Relaxed structures: C2/m Pt3Si(10-1) on Fm-3m Ag(110)

1 cell of Pt3Si(10-1) on 4 of Ag(110), with [101] along [1-10]; the film is strained by +4.1% and +2.8% in the plane and −2.3% along its normal. The learned potential PET-MAD placed the film on the substrate, for up to three pairs of terminations. DFT then relaxed up to 6 Å on each side of the interface, with the rest of the substrate held and the rest of the film rigid, and the same atoms of each slab alone.

The interface (32 Ag, 30 Pt and 10 Si atoms), relaxed in r2SCAN+rVV10:
72
Lattice="5.7737 0 0 0 8.1653 0 0 0 38.4" pbc="T T F"
Ag 1.444 2.042 7.455
Ag 4.331 2.042 7.455
Ag 1.444 6.125 7.455
Ag 4.331 6.125 7.455
Ag 0.003 0.001 8.778
Ag 2.89 0.001 8.778
Ag 0.003 4.084 8.778
Ag 2.89 4.084 8.778
Ag 1.448 2.042 10.278
Ag 4.335 2.042 10.278
Ag 1.448 6.125 10.278
Ag 4.335 6.125 10.278
Ag 0.001 0.001 11.702
Ag 2.888 0.001 11.702
Ag 0.001 4.083 11.702
Ag 2.888 4.083 11.702
Ag 1.453 6.118 13.136
Ag 4.324 6.118 13.147
Ag 1.431 2.052 13.166
Ag 4.353 2.055 13.175
Ag 0.004 0.015 14.568
Ag 2.897 0.07 14.575
Ag 2.894 4.017 14.576
Ag 0.006 4.077 14.657
Ag 1.507 6.125 15.935
Ag 4.29 6.112 15.963
Ag 1.406 2.052 16.136
Ag 4.397 2.062 16.192
Ag 2.882 0.018 17.389
Ag 2.874 4.04 17.371
Ag 0.019 7.962 17.38
Ag 0.054 5.059 17.957
Si 5.429 1.934 18.844
Pt 2.552 6.057 19.169
Pt 1.374 3.341 19.715
Pt 4.209 3.751 19.747
Pt 4.273 0.022 19.755
Pt 1.364 0.441 19.759
Pt 0.106 6.01 20.631
Si 3.029 1.871 20.709
Si 2.474 5.995 21.444
Pt 5.412 1.919 21.645
Pt 1.269 4.099 22.354
Pt 4.148 4.522 22.363
Pt 4.141 7.465 22.378
Pt 1.269 7.899 22.377
Pt 2.897 1.919 23.055
Si 0.045 5.993 23.326
Si 5.289 1.92 23.982
Pt 2.423 6.002 24.227
Pt 4.058 0.083 24.962
Pt 1.171 0.461 24.963
Pt 1.173 3.378 24.962
Pt 4.059 3.755 24.963
Pt 5.695 6.001 25.699
Si 2.817 1.919 25.993
Si 2.342 6.005 26.592
Pt 5.232 1.923 26.931
Pt 1.12 4.118 27.556
Pt 3.985 4.534 27.577
Pt 3.986 7.477 27.577
Pt 1.121 7.893 27.558
Pt 2.742 1.923 28.299
Si 5.707 6.005 28.458
Si 5.156 1.92 29.307
Pt 2.259 6.004 29.368
Pt 3.91 0.067 30.228
Pt 0.993 0.389 30.212
Pt 0.992 3.454 30.21
Pt 3.91 3.776 30.226
Pt 5.453 6.002 30.65
Si 2.655 1.923 30.954

The strained slab of C2/m Pt3Si(10-1) alone (30 Pt and 10 Si atoms), relaxed in r2SCAN+rVV10:
40
Lattice="5.7737 0 0 0 8.1653 0 0 0 25.6" pbc="T T F"
Si 5.534 1.938 6.836
Pt 2.736 6.021 7.141
Pt 4.28 0.069 7.547
Pt 4.281 3.808 7.547
Pt 1.44 0.407 7.575
Pt 1.44 3.469 7.574
Pt 0.142 6.021 8.359
Si 3.069 1.938 8.465
Si 2.454 6.02 9.34
Pt 5.467 1.937 9.489
Pt 1.264 4.135 10.204
Pt 4.175 4.553 10.185
Pt 4.175 7.486 10.184
Pt 1.264 7.905 10.204
Pt 2.936 1.937 10.828
Si 0.043 6.02 11.159
Si 5.311 1.936 11.819
Pt 2.456 6.018 12.053
Pt 4.092 0.099 12.788
Pt 1.205 0.477 12.789
Pt 1.207 3.394 12.788
Pt 4.092 3.771 12.79
Pt 5.729 6.017 13.525
Si 2.85 1.935 13.819
Si 2.376 6.021 14.419
Pt 5.266 1.939 14.757
Pt 1.154 4.134 15.383
Pt 4.019 4.55 15.403
Pt 4.019 7.492 15.403
Pt 1.154 7.909 15.384
Pt 2.775 1.939 16.125
Si 5.741 6.021 16.284
Si 5.19 1.936 17.133
Pt 2.293 6.02 17.194
Pt 1.027 0.405 18.038
Pt 1.026 3.47 18.037
Pt 3.944 0.083 18.054
Pt 3.944 3.791 18.052
Pt 5.487 6.017 18.476
Si 2.689 1.939 18.78
